Relaxed structures: P21/m ZrTe3(10-1) on Fm-3m CaF2(110)

1 cell of ZrTe3(10-1) on 2 of CaF2(110), with [010] along [1-10]; the film is strained by −2.2% and −3.4% in the plane and +1.2% along its normal. The learned potential PET-MAD placed the film on the substrate, for up to three pairs of terminations. DFT then relaxed up to 6 Å on each side of the interface, with the rest of the substrate held and the rest of the film rigid, and the same atoms of each slab alone.

The interface (20 Ca, 40 F, 18 Te and 6 Zr atoms), relaxed in r2SCAN+rVV10:
84
Lattice="3.8374 0 0 0 10.8537 0 0 0 48" pbc="T T F"
F 0.003 1.426 6.893
F 0.003 4 6.901
F 0.003 6.853 6.893
F 0.003 9.427 6.901
Ca 1.921 2.713 7.081
Ca 1.921 8.14 7.081
Ca 0.001 0 8.752
Ca 0.001 5.427 8.752
F 1.921 1.349 8.855
F 1.921 4.078 8.857
F 1.921 6.775 8.855
F 1.921 9.505 8.857
F 0.001 1.355 10.739
F 0.001 4.071 10.74
F 0.001 6.782 10.739
F 0.001 9.498 10.74
Ca 1.919 2.713 10.774
Ca 1.919 8.14 10.774
Ca 0 0 12.668
F 1.919 1.357 12.668
F 1.919 4.07 12.668
Ca 0 5.427 12.668
F 1.919 6.784 12.668
F 1.919 9.497 12.668
F 0 1.357 14.587
Ca 1.919 2.713 14.587
F 0 4.07 14.587
F 0 6.784 14.587
Ca 1.919 8.14 14.587
F 0 9.497 14.587
Ca 0 0 16.506
F 1.919 1.357 16.506
F 1.919 4.07 16.506
Ca 0 5.427 16.506
F 1.919 6.784 16.506
F 1.919 9.497 16.506
F 0 1.357 18.424
Ca 1.919 2.713 18.424
F 0 4.07 18.424
F 0 6.784 18.424
Ca 1.919 8.14 18.424
F 0 9.497 18.424
Ca 0.004 0.001 20.321
Ca 3.832 5.416 20.309
F 1.912 6.776 20.323
F 1.923 9.501 20.337
F 1.923 1.358 20.364
F 1.912 4.057 20.351
F 3.824 4.041 22.227
F 3.822 6.787 22.188
F 0.011 9.485 22.225
F 0.01 1.339 22.28
Ca 1.916 2.703 22.345
Ca 1.917 8.129 22.285
Ca 3.809 5.435 23.998
Ca 0.035 10.8 24.049
F 1.874 6.723 24.089
F 1.88 4.101 24.191
F 1.954 9.537 24.153
F 1.952 1.284 24.255
Te 2.945 1.89 27.029
Te 3.021 5.791 27.127
Te 1.113 8.873 27.331
Zr 1.085 3.871 28.079
Zr 3.03 7.859 29.354
Te 3.038 2.449 29.761
Te 1.102 9.993 29.848
Te 1.109 5.857 30.328
Te 3.022 8.06 32.511
Te 1.107 0.404 32.773
Te 3.022 3.941 32.809
Zr 1.105 6.039 33.441
Zr 3.021 10.263 34.768
Te 1.101 1.5 35.406
Te 3.023 5.054 35.43
Te 1.102 8.241 35.697
Te 3.024 10.395 37.853
Te 1.112 2.844 38.266
Te 3.025 6.259 38.332
Zr 1.106 8.413 38.861
Zr 3.027 1.532 40.054
Te 3.024 7.465 40.852
Te 1.109 3.521 41.038
Te 1.109 10.503 41.152

The strained slab of P21/m ZrTe3(10-1) alone (18 Te and 6 Zr atoms), relaxed in r2SCAN+rVV10:
24
Lattice="3.8374 0 0 0 10.8537 0 0 0 28" pbc="T T F"
Te 3.006 5.693 6.885
Te 3.006 1.789 7.041
Te 1.087 8.728 7.242
Zr 1.087 3.836 7.995
Zr 3.006 7.764 9.243
Te 3.006 2.447 9.731
Te 1.087 9.913 9.742
Te 1.087 5.785 10.226
Te 3.004 7.985 12.408
Te 1.09 0.329 12.669
Te 3.004 3.865 12.706
Zr 1.087 5.964 13.338
Zr 3.003 10.188 14.665
Te 1.083 1.425 15.303
Te 3.005 4.978 15.327
Te 1.085 8.166 15.594
Te 3.006 10.319 17.75
Te 1.095 2.769 18.163
Te 3.007 6.183 18.23
Zr 1.088 8.338 18.758
Zr 3.009 1.457 19.951
Te 3.006 7.39 20.749
Te 1.091 3.446 20.936
Te 1.091 10.428 21.049
